Relaxed crystal structures

Sr2HfO4 (P42/ncm), relaxed in PBE0:
{"group": "P4_2/ncm", "origin": 2, "cell": {"a": 5.832, "c": 12.529}, "sites": [["Sr", "8i", 0.0155, 0.0155, 0.1487], ["Hf", "4c", 0, 0, 0.5], ["O", "4a", 0.75, 0.25, 0], ["O", "4e", 0.25, 0.25, 0.4723], ["O", "8i", 0.0467, 0.0467, 0.6637]]}

SrAuO2 (C2/m), relaxed in PBE0:
{"group": "C2/m", "cell": {"a": 7.074, "b": 9.858, "c": 3.633, "beta": 89.93}, "sites": [["Sr", "4e", 0.25, 0.25, 0], ["Au", "2c", 0, 0, 0.5], ["Au", "2d", 0, 0.5, 0.5], ["O", "4h", 0, 0.2038, 0.5], ["O", "4i", 0.2495, 0, 0.7666]]}

Sr12Al14O33 (I-4), relaxed in PBE0:
{"group": "I-4", "cell": {"a": 12.344, "c": 12.26}, "sites": [["Sr", "4e", 0, 0, 0.3163], ["Sr", "4f", 0, 0.5, 0.5191], ["Sr", "8g", 0.1061, 0.2433, 0.1189], ["Sr", "8g", 0.1388, 0.7583, 0.6218], ["Al", "2a", 0, 0, 0], ["Al", "2c", 0, 0.5, 0.25], ["Al", "8g", 0.0133, 0.7665, 0.8559], ["Al", "8g", 0.0183, 0.7302, 0.3895], ["Al", "8g", 0.1268, 0.2512, 0.6239], ["O", "2b", 0, 0, 0.5], ["O", "8g", 0.0367, 0.2046, 0.7237], ["O", "8g", 0.0408, 0.2981, 0.5192], ["O", "8g", 0.0427, 0.8907, 0.9193], ["O", "8g", 0.0504, 0.5985, 0.3399], ["O", "8g", 0.0691, 0.3176, 0.9324], ["O", "8g", 0.0642, 0.1957, 0.3048], ["O", "8g", 0.1443, 0.7116, 0.8285], ["O", "8g", 0.1509, 0.7807, 0.417]]}

Sr12Al14O33 (P1), relaxed in PBE0:
{"group": "P1", "cell": {"a": 10.714, "b": 10.657, "c": 10.67, "alpha": 109.33, "beta": 109.19, "gamma": 109.7}, "sites": [["Sr", "1a", 0.305, 0.305, 0], ["Sr", "1a", 0.6784, 0.6887, -0.0089], ["Sr", "1a", 0.0325, 0.5285, 0.5095], ["Sr", "1a", 0.4921, 1.0018, 0.4945], ["Sr", "1a", 0.3828, 0.2505, 0.3501], ["Sr", "1a", 0.8958, 0.0514, 0.6445], ["Sr", "1a", 0.7859, 0.1448, 0.1359], ["Sr", "1a", 1.0007, 0.644, 0.8536], ["Sr", "1a", 0.3921, 0.7983, 0.8882], ["Sr", "1a", 0.897, 0.5081, 0.1104], ["Sr", "1a", 0.2561, 0.1598, 0.6161], ["Sr", "1a", 0.534, 0.6485, 0.3851], ["Al", "1a", 0.019, 0.0253, -0.0031], ["Al", "1a", 0.7571, 0.2725, 0.4923], ["Al", "1a", 0.6487, 0.901, 0.7819], ["Al", "1a", 0.1013, 0.8655, 0.2126], ["Al", "1a", 0.1415, 0.9333, 0.7458], ["Al", "1a", 0.1756, 0.4001, 0.2472], ["Al", "1a", 0.249, 0.4638, 0.8158], ["Al", "1a", 0.6749, 0.396, 0.2468], ["Al", "1a", 0.6071, 0.36, 0.7074], ["Al", "1a", 0.6412, 0.9021, 0.283], ["Al", "1a", 0.8916, 0.7735, 0.3736], ["Al", "1a", 0.3984, 0.5285, 0.6233], ["Al", "1a", 0.2689, 0.6546, 0.1262], ["Al", "1a", 0.5189, 0.1498, 0.8714], ["O", "1a", 0.4329, 0.5034, 0.9352], ["O", "1a", 0.9389, 0.7801, 0.2319], ["O", "1a", 0.5476, 0.7174, 0.7586], ["O", "1a", 0.2526, 0.5041, 0.1662], ["O", "1a", 0.3288, 0.0891, 0.8292], ["O", "1a", 0.8349, 0.5826, 0.3346], ["O", "1a", 0.256, 0.5158, 0.6732], ["O", "1a", 0.4585, 0.8013, 0.2621], ["O", "1a", 0.528, 0.2011, 0.7335], ["O", "1a", 0.8338, 0.9961, 0.9371], ["O", "1a", 0.0442, 0.8982, 0.058], ["O", "1a", 0.0616, 1.0109, 0.8483], ["O", "1a", 0.152, 0.2169, 0.1469], ["O", "1a", 0.931, 0.4229, 0.6377], ["O", "1a", 0.7372, 0.2969, 0.3319], ["O", "1a", 0.6126, 0.2704, 0.538], ["O", "1a", 0.7237, 0.0837, 0.4437], ["O", "1a", 0.2597, 0.0252, 0.3796], ["O", "1a", 0.6394, 0.8962, 0.6155], ["O", "1a", 1.0148, 0.398, 0.2499], ["O", "1a", 0.1446, 0.7728, 0.7447], ["O", "1a", 0.5172, 0.399, 0.2538], ["O", "1a", 0.1355, 0.2686, 0.7465], ["O", "1a", 0.6376, 0.9039, 0.1211], ["O", "1a", 0.7682, 0.5151, 0.8724], ["O", "1a", 0.5631, 1.0025, 0.8567], ["O", "1a", 0.1359, 0.7096, 0.1469], ["O", "1a", 0.0402, 0.9107, 0.562], ["O", "1a", 0.3353, 0.4854, 0.432], ["O", "1a", 0.2268, 0.6069, 0.9385], ["O", "1a", 0.6505, 0.2993, 0.0606], ["O", "1a", 0.4539, 0.3925, 0.6305], ["O", "1a", 0.7434, 0.8166, 0.3549]]}

Sr3Ti2O7 (I4/mmm), relaxed in PBE0:
{"group": "I4/mmm", "cell": {"a": 3.892, "c": 20.285}, "sites": [["Sr", "2a", 0, 0, 0], ["Sr", "4e", 0, 0, 0.1843], ["Ti", "4e", 0, 0, 0.4025], ["O", "2b", 0, 0, 0.5], ["O", "4e", 0, 0, 0.3069], ["O", "8g", 0, 0.5, 0.0961]]}

SrCu2O2 (I41/amd), relaxed in PBE0:
{"group": "I4_1/amd", "origin": 2, "cell": {"a": 5.494, "c": 9.795}, "sites": [["Sr", "4a", 0, 0.75, 0.125], ["Cu", "8d", 0, 0, 0.5], ["O", "8e", 0, 0.25, 0.1251]]}

Sr3Al2O6 (I4/mmm), relaxed in PBE0:
{"group": "I4/mmm", "cell": {"a": 3.744, "c": 20.156}, "sites": [["Sr", "2a", 0, 0, 0], ["Sr", "4e", 0, 0, 0.1825], ["Al", "4e", 0, 0, 0.3957], ["O", "4e", 0, 0, 0.3069], ["O", "8g", 0, 0.5, 0.0857]]}

Sr3Al2O6 (R-3), relaxed in PBE0:
{"group": "R-3", "cell": {"a": 11.227, "c": 13.913}, "sites": [["Sr", "3a", 0, 0, 0], ["Sr", "6c", 0, 0, 0.2447], ["Sr", "9d", 0.5, 0, 0.5], ["Sr", "9e", 0.5, 0, 0], ["Al", "18f", 0.1592, 0.8528, 0.5619], ["O", "18f", 0.2648, 0.0147, 0.5095], ["O", "18f", 0.1067, 0.8792, 0.6744], ["O", "18f", 0.2577, 0.7747, 0.5423]]}
